Relaxed point defects in CuMg2GaSe4 (I-4)

Each is one defect in a periodic cell, named by the atoms that it adds and removes. Nearby atoms may have rearranged, and its site needn't be the most stable one. Unless it was free, the lattice is the bulk crystal's, which may come from another functional.

Mg in place of one Se atom (Cu6Ga6Mg13Se23, charge +2), loosely relaxed in r2SCAN:
48
Lattice="2.8897 -8.6691 -5.7503 2.8897 8.6691 -5.7503 8.6691 -2.8897 5.7503" pbc="T T T"
Mg 6.109 0.465 -9.088
Mg 5.914 -3.05 -8.545
Mg 4.859 3.812 -7.705
Se 7.415 -1.324 -7.356
Se 4.346 1.308 -7.316
Se 4.295 -4.44 -7.116
Cu 2.957 -2.917 -5.789
Cu 8.588 -2.916 -5.829
Cu 2.974 2.945 -5.78
Mg 5.897 -0.105 -5.684
Mg 5.784 -5.939 -5.639
Se 7.185 -4.248 -4.353
Se 10.129 -1.615 -4.427
Se 4.49 4.224 -4.417
Se 13.088 -4.27 -4.28
Se 4.356 -1.59 -4.347
Se 7.279 1.55 -4.333
Ga 5.854 -8.271 -3.176
Mg 8.727 -5.766 -2.931
Ga 5.762 -2.915 -2.899
Ga 11.449 -2.937 -2.935
Mg 8.7 -0.063 -2.932
Mg 2.953 0.004 -2.918
Ga 5.836 2.845 -2.891
Se 10.348 1.423 -1.554
Se 1.41 -1.543 -1.49
Se 7.133 -1.477 -1.494
Se 7.121 4.326 -1.451
Se 10.323 -10.04 -1.418
Se 7.164 -7.142 -1.447
Se 10.277 -4.359 -1.435
Se 4.427 -4.321 -1.429
Se 4.483 1.437 -1.434
Cu 11.295 5.458 -0.351
Mg 8.696 -2.866 -0.054
Cu 5.928 0.055 -0.065
Mg 8.741 2.843 -0.124
Mg 8.669 -8.63 -0.037
Cu 5.776 -5.765 -0.025
Mg 3.131 -2.728 0.115
Se 10.118 -7.074 1.395
Se 7.175 -4.343 1.386
Se 10.201 -1.322 1.355
Se 7.364 1.357 1.404
Se 4.492 -1.151 1.466
Ga 8.617 -5.685 2.688
Ga 8.788 0.013 2.82
Mg 5.789 -2.8 2.928

Mg in place of one Se atom (Cu6Ga6Mg13Se23, charge +4), loosely relaxed in r2SCAN:
48
Lattice="2.8897 -8.6691 -5.7503 2.8897 8.6691 -5.7503 8.6691 -2.8897 5.7503" pbc="T T T"
Mg 5.34 -3.22 -8.59
Mg 5.466 3.217 -8.375
Ga 9.309 -0.709 -7.729
Se 7.015 -1.388 -7.377
Se 4.11 1.517 -7.169
Se 4.003 -4.507 -6.946
Cu 8.745 -2.516 -5.993
Mg 6.1 -5.4 -5.93
Cu 2.924 -2.673 -5.769
Mg 5.695 0.149 -5.715
Cu 8.725 2.907 -5.671
Se 7.437 -3.985 -4.383
Se 4.344 4.424 -4.351
Se 13.025 -4.169 -4.279
Se 4.368 -1.48 -4.301
Se 10.122 -1.383 -4.346
Se 7.173 1.692 -4.328
Mg 4.294 7.266 -4.324
Ga 5.884 -2.766 -2.959
Mg 8.679 -5.765 -2.915
Ga 11.469 -2.78 -2.888
Mg 2.931 0.102 -2.876
Ga 5.77 3.001 -2.876
Mg 8.588 0.115 -2.843
Se 4.689 -4.48 -1.653
Se 10.092 -10.107 -1.486
Se 10.244 -4.285 -1.498
Se 7.1 4.471 -1.491
Se 1.473 -1.462 -1.354
Se 7.065 -1.383 -1.381
Se 4.491 1.538 -1.421
Se 10.196 1.565 -1.431
Se 7.134 -7.225 -1.346
Cu 11.178 5.449 -0.429
Mg 3.237 -3.093 -0.169
Mg 8.756 -2.786 -0.058
Cu 5.795 0.094 0.042
Cu 11.529 0.18 0.009
Mg 8.606 2.969 -0.032
Mg 8.813 -8.516 0.11
Se 7.32 -4.375 1.357
Se 4.141 -1.184 1.427
Se 10.158 -1.245 1.439
Se 10.157 -6.876 1.458
Se 7.266 1.354 1.452
Mg 5.782 -2.901 2.699
Ga 8.609 -5.705 2.887
Ga 8.627 -0.076 2.861

Mg in place of one Se atom (Cu6Ga6Mg13Se23, charge -2), relaxed in r2SCAN:
48
Lattice="2.8897 -8.6691 -5.7503 2.8897 8.6691 -5.7503 8.6691 -2.8897 5.7503" pbc="T T T"
Ga 8.505 -0.11 -8.669
Mg 6.016 -2.902 -8.625
Se 4.121 -4.075 -7.343
Se 4.422 1.512 -7.24
Se 7.429 -1.608 -6.975
Cu 3.046 2.939 -5.798
Mg 5.922 0.009 -5.738
Mg 5.837 5.69 -5.673
Cu 8.852 -3.017 -5.624
Mg 5.251 -5.313 -5.437
Mg 4.257 -7.885 -4.907
Se 7.444 1.56 -4.486
Se 13.168 -4.156 -4.27
Se 10.238 -1.541 -4.297
Se 4.413 4.182 -4.294
Se 7.179 -4.113 -4.232
Se 4.317 -1.403 -4.249
Mg 3.153 -5.772 -3.157
Mg 8.676 0.027 -2.959
Mg 8.667 -5.737 -2.908
Ga 5.779 -2.753 -2.811
Ga 11.684 -2.781 -2.839
Mg 8.683 5.629 -2.813
Mg 2.884 0.171 -2.745
Ga 5.682 2.379 -2.626
Se 7.195 -7.29 -1.561
Se 10.236 -10.002 -1.534
Se 4.512 -4.297 -1.463
Se 10.225 -4.179 -1.471
Se 1.343 -1.54 -1.478
Se 10.274 1.416 -1.469
Se 7.037 -1.252 -1.382
Se 7.22 4.235 -1.337
Se 3.513 1.253 -0.577
Cu 11.044 5.384 -0.565
Cu 5.962 -5.777 -0.155
Mg 8.681 -8.6 -0.027
Cu 11.519 -5.614 0.026
Mg 8.638 -2.756 -0.022
Mg 8.802 2.904 0.028
Cu 5.546 0.049 0.114
Se 10.136 -7.065 1.396
Se 7.305 -4.429 1.381
Se 10.156 -1.25 1.393
Se 7.219 1.376 1.355
Se 4.417 -1.547 1.538
Ga 8.662 -5.827 2.807
Ga 8.706 0.108 2.78

Mg in place of one Se atom (Cu6Ga6Mg13Se23, charge +1, atomic moments summing to 0.4 μB), loosely relaxed in r2SCAN:
48
Lattice="2.8897 -8.6691 -5.7503 2.8897 8.6691 -5.7503 8.6691 -2.8897 5.7503" pbc="T T T"
Mg 6.207 0.591 -9.189
Mg 5.866 -3.005 -8.553
Mg 4.919 3.737 -7.74
Se 7.409 -1.248 -7.442
Se 4.326 1.285 -7.323
Se 4.316 -4.486 -7.11
Cu 8.524 -2.88 -5.86
Cu 2.993 -2.93 -5.826
Cu 2.989 2.904 -5.829
Mg 5.904 -0.109 -5.724
Mg 5.558 -6.171 -5.469
Se 7.108 -4.294 -4.414
Se 4.358 -1.578 -4.352
Se 10.125 -1.622 -4.443
Se 4.447 4.214 -4.409
Se 13.053 -4.287 -4.333
Se 7.241 1.556 -4.323
Ga 6.057 -8.125 -3.227
Ga 11.467 -2.98 -2.98
Mg 8.711 -0.049 -2.958
Mg 8.693 -5.743 -2.938
Ga 5.763 -2.935 -2.923
Mg 2.94 0.007 -2.905
Ga 5.774 2.833 -2.864
Mg 8.659 5.826 -2.831
Se 10.291 -10.07 -1.483
Se 7.155 -1.495 -1.532
Se 10.327 1.43 -1.545
Se 10.271 -4.362 -1.448
Se 4.44 -4.328 -1.406
Se 1.392 -1.493 -1.445
Se 4.435 1.433 -1.39
Se 7.079 4.319 -1.447
Se 7.268 -7.122 -1.331
Mg 8.699 -2.869 -0.05
Cu 5.927 0.014 -0.1
Mg 8.706 2.843 -0.108
Mg 8.76 -8.663 -0.001
Cu 5.789 -5.766 0.017
Mg 3.083 -2.737 0.118
Se 10.147 -7.044 1.427
Se 7.201 -4.353 1.408
Se 10.187 -1.317 1.354
Se 4.52 -1.215 1.439
Se 7.319 1.349 1.397
Ga 8.646 -5.668 2.746
Ga 8.757 0.023 2.825
Cu 8.608 -2.967 5.581

Mg in place of one Se atom (Cu6Ga6Mg13Se23, charge +3, atomic moments summing to 0.7 μB), relaxed in r2SCAN:
48
Lattice="2.8897 -8.6691 -5.7503 2.8897 8.6691 -5.7503 8.6691 -2.8897 5.7503" pbc="T T T"
Mg 5.383 -3.126 -8.501
Mg 5.442 3.244 -8.39
Ga 9.529 -0.854 -7.611
Se 7.015 -1.396 -7.383
Se 4.13 1.524 -7.163
Se 4.019 -4.509 -6.947
Cu 8.741 -2.597 -5.971
Mg 6.124 -5.413 -5.948
Cu 2.925 -2.685 -5.753
Mg 5.721 0.107 -5.759
Se 7.42 -4.015 -4.361
Se 7.176 1.674 -4.371
Se 13.011 -4.171 -4.285
Se 4.369 -1.476 -4.297
Se 10.13 -1.398 -4.335
Se 4.323 4.429 -4.341
Mg 4.349 7.32 -4.262
Ga 5.877 -2.776 -2.953
Mg 8.682 -5.767 -2.888
Ga 11.485 -2.765 -2.883
Mg 2.912 0.09 -2.875
Mg 8.598 0.112 -2.877
Ga 5.77 2.978 -2.916
Se 4.657 -4.465 -1.652
Se 10.105 -10.088 -1.466
Se 10.259 -4.276 -1.489
Se 4.494 1.52 -1.45
Se 7.094 4.396 -1.491
Se 7.104 -7.163 -1.417
Se 1.445 -1.46 -1.359
Se 7.094 -1.383 -1.408
Se 10.193 1.556 -1.445
Cu 11.194 5.477 -0.397
Mg 3.218 -3.082 -0.161
Mg 8.741 -2.801 -0.052
Cu 5.801 0.075 0.016
Cu 11.531 0.178 0.006
Mg 8.609 2.939 -0.024
Mg 8.739 -8.463 0.061
Cu 5.848 -5.74 0.074
Se 4.132 -1.184 1.324
Se 10.107 -6.862 1.446
Se 7.264 -4.322 1.395
Se 10.154 -1.249 1.431
Se 7.257 1.342 1.456
Mg 5.701 -2.834 2.731
Ga 8.578 -5.667 2.887
Ga 8.63 -0.074 2.862

Mg in place of one Cu atom (Cu5Ga6Mg13Se24, charge +1), loosely relaxed in r2SCAN:
48
Lattice="2.8897 -8.6691 -5.7503 2.8897 8.6691 -5.7503 8.6691 -2.8897 5.7503" pbc="T T T"
Mg 5.796 -2.935 -8.584
Ga 8.703 -0.023 -8.59
Mg 5.757 2.94 -8.585
Se 4.196 -4.359 -7.163
Se 7.35 -1.437 -7.182
Se 4.216 1.436 -7.179
Mg 5.823 -5.745 -5.761
Cu 8.668 -2.889 -5.754
Mg 5.79 0.002 -5.75
Cu 2.894 2.886 -5.753
Mg 11.518 0.029 -5.733
Cu 8.652 2.889 -5.742
Mg 5.8 5.747 -5.734
Se 4.389 -7.278 -4.262
Se 12.937 -4.281 -4.261
Se 7.23 -4.201 -4.31
Se 4.361 -1.579 -4.34
Se 10.122 -1.573 -4.321
Se 7.215 1.567 -4.316
Se 4.338 4.208 -4.32
Mg 8.672 -5.773 -2.876
Ga 5.786 -2.883 -2.874
Mg 2.943 0.016 -2.928
Mg 8.656 -0.008 -2.877
Ga 5.781 2.886 -2.88
Ga 11.521 2.855 -2.915
Mg 8.616 5.759 -2.928
Ga 11.515 -2.864 -2.831
Se 10.161 -10.058 -1.495
Se 1.383 -1.502 -1.5
Se 7.095 -7.215 -1.428
Se 4.47 -4.318 -1.425
Se 10.226 -4.324 -1.415
Se 7.096 -1.449 -1.426
Se 10.239 1.446 -1.434
Se 4.456 1.457 -1.435
Se 7.094 4.332 -1.438
Cu 11.557 -5.768 -0.002
Mg 8.655 -2.885 -0.003
Cu 5.781 0.006 -0.012
Mg 8.628 2.855 -0.036
Mg 11.554 5.778 -0.002
Se 10.104 -7.099 1.417
Se 7.225 -4.458 1.423
Se 4.31 -1.303 1.407
Se 10.105 -1.325 1.423
Se 7.22 1.319 1.429
Ga 8.695 0.028 2.834

Ga in place of one Se atom (Cu6Ga7Mg12Se23, charge +1), loosely relaxed in r2SCAN:
48
Lattice="2.8897 -8.6691 -5.7503 2.8897 8.6691 -5.7503 8.6691 -2.8897 5.7503" pbc="T T T"
Mg 5.891 -2.877 -8.583
Mg 5.559 3.201 -8.46
Ga 8.521 -0.064 -8.386
Se 4.149 -4.267 -7.294
Se 4.337 1.392 -7.19
Se 7.395 -1.643 -6.925
Mg 5.67 -5.716 -5.932
Cu 3.014 2.889 -5.784
Mg 5.845 -0.066 -5.675
Mg 11.539 -0.043 -5.734
Cu 8.687 2.867 -5.716
Cu 8.706 -3.156 -5.549
Ga 4.173 -7.762 -4.318
Se 7.087 -4.39 -4.256
Se 13.219 -4.074 -4.323
Se 4.322 -1.585 -4.301
Se 10.141 -1.634 -4.291
Se 7.243 1.555 -4.277
Se 4.404 4.217 -4.305
Mg 8.661 -5.872 -2.859
Ga 5.768 -2.895 -2.865
Ga 11.614 -2.883 -2.871
Mg 2.909 0.049 -2.914
Mg 8.699 -0.016 -2.851
Ga 5.82 2.882 -2.84
Se 10.139 -10.008 -1.62
Se 10.254 -4.324 -1.491
Se 1.34 -1.416 -1.47
Se 7.101 -7.267 -1.353
Se 4.465 -4.319 -1.385
Se 7.087 -1.452 -1.434
Se 10.321 1.448 -1.449
Se 4.441 1.464 -1.412
Se 7.165 4.32 -1.416
Cu 11.556 -5.727 -0.035
Mg 8.694 -2.882 -0.048
Mg 2.904 -2.837 0.028
Cu 5.789 0.005 0.014
Mg 8.82 2.956 -0.026
Se 7.28 1.401 1.329
Se 10.059 -7.033 1.362
Se 7.219 -4.399 1.396
Se 10.149 -1.3 1.354
Se 4.243 -1.213 1.433
Ga 8.679 0.045 2.736
Ga 8.623 -5.72 2.831
Mg 5.68 -2.855 2.767
Cu 8.592 -2.763 5.449

Ga in place of one Se atom (Cu6Ga7Mg12Se23, charge +3), loosely relaxed in r2SCAN:
48
Lattice="2.8897 -8.6691 -5.7503 2.8897 8.6691 -5.7503 8.6691 -2.8897 5.7503" pbc="T T T"
Ga 6.249 0.654 -9.377
Mg 5.803 -3.052 -8.729
Ga 8.836 -0.193 -8.34
Mg 4.983 3.647 -7.832
Se 4.372 1.218 -7.374
Se 4.208 -4.324 -7.201
Se 7.302 -1.579 -7.167
Mg 6.03 -5.516 -6.001
Cu 3.039 2.828 -5.869
Cu 2.918 -2.86 -5.759
Cu 8.627 -3.052 -5.696
Mg 11.582 0.025 -5.687
Cu 8.635 2.921 -5.691
Mg 5.823 -0.09 -5.64
Se 10.109 -1.624 -4.384
Se 4.454 4.152 -4.423
Se 12.993 -4.283 -4.313
Se 4.313 -1.588 -4.291
Se 7.271 1.512 -4.317
Se 7.179 -4.255 -4.204
Mg 8.688 -5.859 -2.878
Ga 11.407 -2.997 -2.928
Mg 8.679 -0.08 -2.879
Mg 2.883 0.007 -2.884
Ga 5.843 2.826 -2.905
Ga 5.711 -2.876 -2.825
Se 10.343 1.383 -1.513
Se 10.288 -10.011 -1.423
Se 10.202 -4.374 -1.415
Se 4.421 -4.315 -1.37
Se 1.343 -1.465 -1.406
Se 7.077 -1.456 -1.421
Se 4.485 1.429 -1.447
Se 7.104 4.307 -1.45
Se 7.065 -7.199 -1.349
Cu 11.327 5.624 -0.18
Mg 8.698 2.794 -0.133
Mg 8.658 -2.871 -0.02
Cu 5.877 0.068 -0.009
Mg 3.008 -2.772 0.109
Se 10.193 -1.328 1.344
Se 10.099 -7.01 1.42
Se 7.173 -4.366 1.429
Se 7.315 1.339 1.423
Se 4.387 -1.171 1.478
Ga 8.602 -5.679 2.797
Ga 8.771 -0.006 2.796
Mg 5.788 -2.832 2.935

Ga in place of one Se atom (Cu6Ga7Mg12Se23, charge -1), relaxed in r2SCAN:
48
Lattice="2.8897 -8.6691 -5.7503 2.8897 8.6691 -5.7503 8.6691 -2.8897 5.7503" pbc="T T T"
Ga 8.556 0.014 -8.662
Mg 5.859 -2.827 -8.563
Mg 5.544 2.939 -8.4
Se 4.175 -4.277 -7.269
Se 7.424 -1.553 -7.02
Se 4.08 1.39 -6.942
Mg 5.467 -6.085 -5.964
Mg 5.827 -0.067 -5.736
Mg 11.562 -0.062 -5.708
Cu 8.595 -3.127 -5.597
Cu 2.836 3.02 -5.643
Se 6.978 -4.483 -4.377
Se 13.238 -3.976 -4.265
Se 10.118 -1.665 -4.282
Se 4.327 -1.603 -4.323
Se 7.257 1.554 -4.33
Se 4.409 4.272 -4.292
Ga 3.916 -7.426 -4.087
Mg 8.589 -5.858 -2.911
Ga 5.723 -2.999 -2.912
Mg 2.909 0.028 -2.91
Mg 8.68 -0.026 -2.877
Ga 5.853 2.899 -2.874
Ga 11.601 -2.901 -2.801
Se 10.226 -10.049 -1.522
Se 10.196 -4.39 -1.483
Se 1.374 -1.479 -1.488
Se 7.093 -1.522 -1.509
Se 4.508 1.454 -1.494
Se 7.147 -7.311 -1.393
Se 4.437 -4.347 -1.367
Se 10.229 1.488 -1.436
Se 7.168 4.339 -1.407
Cu 0.717 0.618 -0.566
Cu 5.829 -0.006 -0.057
Cu 5.845 -5.82 -0.02
Cu 11.522 -5.791 -0.003
Mg 8.68 -2.897 -0.049
Mg 2.97 -2.809 0.037
Mg 8.847 3.055 0.057
Se 7.272 1.429 1.31
Se 10.063 -7.106 1.448
Se 7.241 -4.436 1.405
Se 4.421 -1.304 1.436
Se 10.05 -1.297 1.43
Ga 8.657 -5.759 2.839
Mg 5.791 -2.882 2.835
Ga 8.608 0.093 2.802

Ga in place of one Se atom (Cu6Ga7Mg12Se23, charge -3), relaxed in r2SCAN:
48
Lattice="2.8897 -8.6691 -5.7503 2.8897 8.6691 -5.7503 8.6691 -2.8897 5.7503" pbc="T T T"
Mg 5.899 -2.867 -8.724
Se 4.162 -4.153 -7.294
Se 4.383 1.479 -7.299
Se 7.387 -1.538 -7.138
Cu 2.985 2.924 -5.853
Cu 8.823 -2.945 -5.782
Mg 5.883 -0.01 -5.788
Cu 2.914 -2.754 -5.731
Mg 5.752 5.79 -5.721
Mg 5.349 -5.263 -5.332
Ga 4.398 -7.62 -4.695
Se 7.393 1.544 -4.525
Se 10.221 -1.554 -4.353
Se 4.347 4.216 -4.374
Se 12.95 -4.28 -4.349
Se 7.265 -4.02 -4.203
Se 4.321 -1.404 -4.227
Mg 3.217 -5.801 -3.115
Ga 5.714 -8.655 -2.971
Mg 8.676 0.024 -3.018
Mg 8.683 -5.725 -2.874
Ga 11.647 -2.851 -2.896
Ga 5.795 -2.733 -2.784
Ga 5.47 2.317 -2.796
Mg 8.629 5.524 -2.818
Mg 2.907 0.188 -2.642
Se 10.223 -10.173 -1.571
Se 7.266 -7.286 -1.488
Se 1.274 -1.512 -1.495
Se 10.245 1.416 -1.532
Se 4.512 -4.251 -1.421
Se 10.223 -4.181 -1.421
Se 7.066 -1.226 -1.366
Se 7.038 4.118 -1.435
Se 3.645 1.346 -0.508
Cu 5.946 -5.786 -0.161
Mg 8.784 -8.702 -0.073
Mg 8.666 2.83 -0.058
Cu 11.436 5.672 -0.096
Mg 8.644 -2.747 0.027
Cu 5.571 0.007 0.171
Se 10.201 -7.14 1.358
Se 7.313 -4.466 1.367
Se 10.174 -1.256 1.436
Se 7.213 1.334 1.429
Se 4.384 -1.563 1.564
Ga 8.746 -5.844 2.775
Ga 8.672 0.033 2.86

Ga in place of one Se atom (Cu6Ga7Mg12Se23, charge +2, atomic moments summing to 0.6 μB), relaxed in r2SCAN:
48
Lattice="2.8897 -8.6691 -5.7503 2.8897 8.6691 -5.7503 8.6691 -2.8897 5.7503" pbc="T T T"
Ga 6.363 0.94 -9.586
Mg 5.835 -3 -8.67
Ga 8.569 0.011 -8.438
Mg 4.982 3.645 -7.821
Se 4.42 1.215 -7.369
Se 4.203 -4.343 -7.202
Se 7.359 -1.65 -7.1
Mg 6.043 -5.515 -6.003
Cu 3.062 2.807 -5.877
Cu 8.661 -3.114 -5.667
Cu 2.924 -2.875 -5.746
Mg 5.862 -0.151 -5.685
Mg 11.58 -0.007 -5.693
Cu 8.676 2.904 -5.701
Se 10.138 -1.664 -4.361
Se 4.445 4.158 -4.412
Se 13.012 -4.312 -4.323
Se 4.324 -1.597 -4.281
Se 7.271 1.495 -4.338
Se 7.185 -4.299 -4.169
Ga 11.478 -3.013 -2.919
Mg 8.692 -0.092 -2.899
Mg 2.88 -0.002 -2.884
Ga 5.848 2.81 -2.922
Mg 8.687 -5.895 -2.817
Ga 5.722 -2.893 -2.815
Mg 8.59 5.871 -2.847
Se 10.246 -10.025 -1.484
Se 4.484 1.419 -1.455
Se 10.349 1.375 -1.517
Se 7.125 4.261 -1.453
Se 10.228 -4.373 -1.408
Se 7.084 -1.455 -1.42
Se 1.322 -1.444 -1.394
Se 7.093 -7.237 -1.322
Se 4.42 -4.314 -1.345
Cu 11.319 5.687 -0.151
Mg 8.717 2.781 -0.105
Mg 8.662 -2.883 -0.023
Cu 5.821 0.017 0.018
Mg 3.004 -2.748 0.124
Se 10.194 -1.331 1.338
Se 10.082 -7.015 1.434
Se 7.156 -4.344 1.442
Se 7.29 1.324 1.413
Se 4.301 -1.137 1.516
Ga 8.592 -5.661 2.803
Ga 8.751 -0.011 2.784

Ga in place of one Se atom (Cu6Ga7Mg12Se23, charge -2, atomic moments summing to 0.5 μB), relaxed in r2SCAN:
48
Lattice="2.8897 -8.6691 -5.7503 2.8897 8.6691 -5.7503 8.6691 -2.8897 5.7503" pbc="T T T"
Mg 5.91 -2.882 -8.723
Ga 8.627 -0.126 -8.705
Se 4.125 -4.123 -7.315
Se 4.357 1.472 -7.276
Se 7.398 -1.58 -7.114
Cu 8.832 -3.003 -5.764
Mg 5.894 -0.012 -5.797
Cu 2.978 2.934 -5.837
Cu 2.894 -2.727 -5.725
Mg 5.797 5.739 -5.748
Mg 5.392 -5.241 -5.469
Ga 4.465 -7.591 -4.607
Se 7.381 1.548 -4.51
Se 4.364 4.215 -4.378
Se 13.016 -4.222 -4.346
Se 10.195 -1.561 -4.346
Se 4.328 -1.403 -4.251
Se 7.233 -4.042 -4.211
Mg 3.083 -5.801 -3.104
Mg 8.674 0.037 -2.991
Mg 8.659 -5.741 -2.884
Ga 11.631 -2.843 -2.891
Ga 5.784 -2.726 -2.801
Ga 5.466 2.308 -2.848
Mg 8.641 5.512 -2.763
Mg 3.007 0.262 -2.688
Se 10.223 -10.117 -1.523
Se 7.195 -7.299 -1.527
Se 4.508 -4.301 -1.486
Se 1.367 -1.47 -1.507
Se 10.265 1.44 -1.515
Se 10.205 -4.189 -1.44
Se 7.053 -1.237 -1.369
Se 7.033 4.075 -1.432
Se 3.615 1.294 -0.441
Cu 11.459 5.688 -0.155
Mg 8.715 -8.659 -0.054
Cu 5.931 -5.777 -0.146
Mg 8.641 -2.749 0.022
Mg 8.694 2.852 -0.032
Cu 5.589 -0.003 0.193
Se 10.166 -7.096 1.363
Se 7.308 -4.459 1.383
Se 10.167 -1.25 1.434
Se 7.215 1.343 1.42
Se 4.418 -1.606 1.557
Ga 8.736 -5.798 2.816
Ga 8.668 0.037 2.841

Ga in place of one Cu atom (Cu5Ga7Mg12Se24, charge +2), loosely relaxed in r2SCAN:
48
Lattice="2.8897 -8.6691 -5.7503 2.8897 8.6691 -5.7503 8.6691 -2.8897 5.7503" pbc="T T T"
Mg 5.831 -2.939 -8.602
Ga 8.702 -0.082 -8.575
Mg 5.718 2.957 -8.604
Se 4.202 -4.322 -7.169
Se 7.328 -1.446 -7.167
Se 4.227 1.444 -7.183
Mg 5.823 -5.735 -5.801
Cu 2.908 2.881 -5.751
Cu 8.643 2.891 -5.751
Ga 2.889 -8.667 -5.75
Cu 8.641 -2.91 -5.749
Mg 5.77 -0.002 -5.725
Mg 11.498 0.065 -5.709
Mg 5.824 5.739 -5.701
Se 4.33 -7.339 -4.331
Se 7.201 -4.214 -4.31
Se 13.002 -4.218 -4.34
Se 4.332 -1.574 -4.309
Se 10.103 -1.568 -4.347
Se 7.216 1.566 -4.32
Se 4.348 4.197 -4.322
Mg 8.668 -5.772 -2.895
Ga 5.777 -2.884 -2.869
Mg 2.956 0.049 -2.901
Mg 8.637 -0.016 -2.879
Ga 5.789 2.875 -2.878
Ga 11.453 2.859 -2.912
Mg 8.621 5.721 -2.899
Ga 11.516 -2.799 -2.849
Se 7.073 -7.216 -1.459
Se 10.263 -4.324 -1.474
Se 10.232 -10.103 -1.415
Se 4.447 -4.327 -1.445
Se 7.097 -1.463 -1.422
Se 1.319 -1.44 -1.42
Se 10.234 1.426 -1.426
Se 4.478 1.453 -1.411
Se 7.085 4.321 -1.42
Mg 8.619 2.83 -0.051
Cu 11.554 -5.742 -0.004
Mg 8.684 -2.898 -0.036
Cu 5.811 0.002 -0.002
Se 10.087 -7.043 1.426
Se 7.219 -4.444 1.403
Se 4.347 -1.311 1.431
Se 10.125 -1.342 1.416
Se 7.243 1.295 1.461
Ga 8.766 0.031 2.829

Ga in place of one Mg atom (Cu6Ga7Mg11Se24, charge -1), relaxed in r2SCAN:
48
Lattice="2.8897 -8.6691 -5.7503 2.8897 8.6691 -5.7503 8.6691 -2.8897 5.7503" pbc="T T T"
Mg 5.826 -2.802 -8.563
Mg 5.825 2.849 -8.548
Se 4.198 -4.341 -7.174
Se 7.537 -1.398 -7.208
Se 4.19 1.461 -7.119
Ga 4.899 -1.043 -6.558
Cu 8.748 -2.91 -5.793
Cu 2.902 -8.626 -5.717
Mg 5.787 -5.722 -5.724
Cu 2.907 -2.833 -5.702
Cu 2.886 2.945 -5.724
Cu 8.641 2.774 -5.625
Se 7.05 1.457 -4.434
Se 4.403 -7.328 -4.298
Se 12.995 -4.158 -4.31
Se 7.219 -4.142 -4.315
Se 10.11 -1.522 -4.347
Se 4.336 4.263 -4.286
Se 4.266 -1.554 -4.082
Mg 8.591 0.081 -2.977
Ga 5.841 2.852 -2.954
Ga 5.905 -8.663 -2.884
Mg 8.691 -5.713 -2.898
Ga 11.544 -2.786 -2.881
Ga 11.583 2.883 -2.853
Ga 5.792 -2.876 -2.792
Mg 2.869 0.084 -2.747
Se 10.219 1.441 -1.455
Se 7.147 4.296 -1.464
Se 10.225 -10.098 -1.421
Se 7.172 -7.165 -1.439
Se 4.51 -4.358 -1.359
Se 10.222 -4.267 -1.426
Se 1.306 -1.45 -1.377
Se 7.162 -1.42 -1.416
Se 4.477 1.538 -1.391
Mg 8.682 -8.628 0.005
Mg 2.912 -2.894 0.014
Mg 8.677 -2.865 0.037
Cu 5.837 0.058 -0.032
Mg 8.717 2.915 -0.001
Se 7.258 -4.48 1.438
Se 4.414 -1.313 1.374
Se 7.264 1.369 1.442
Se 10.145 -7.121 1.478
Se 10.115 -1.305 1.465
Mg 5.796 -2.898 2.865
Ga 8.663 0.007 2.895
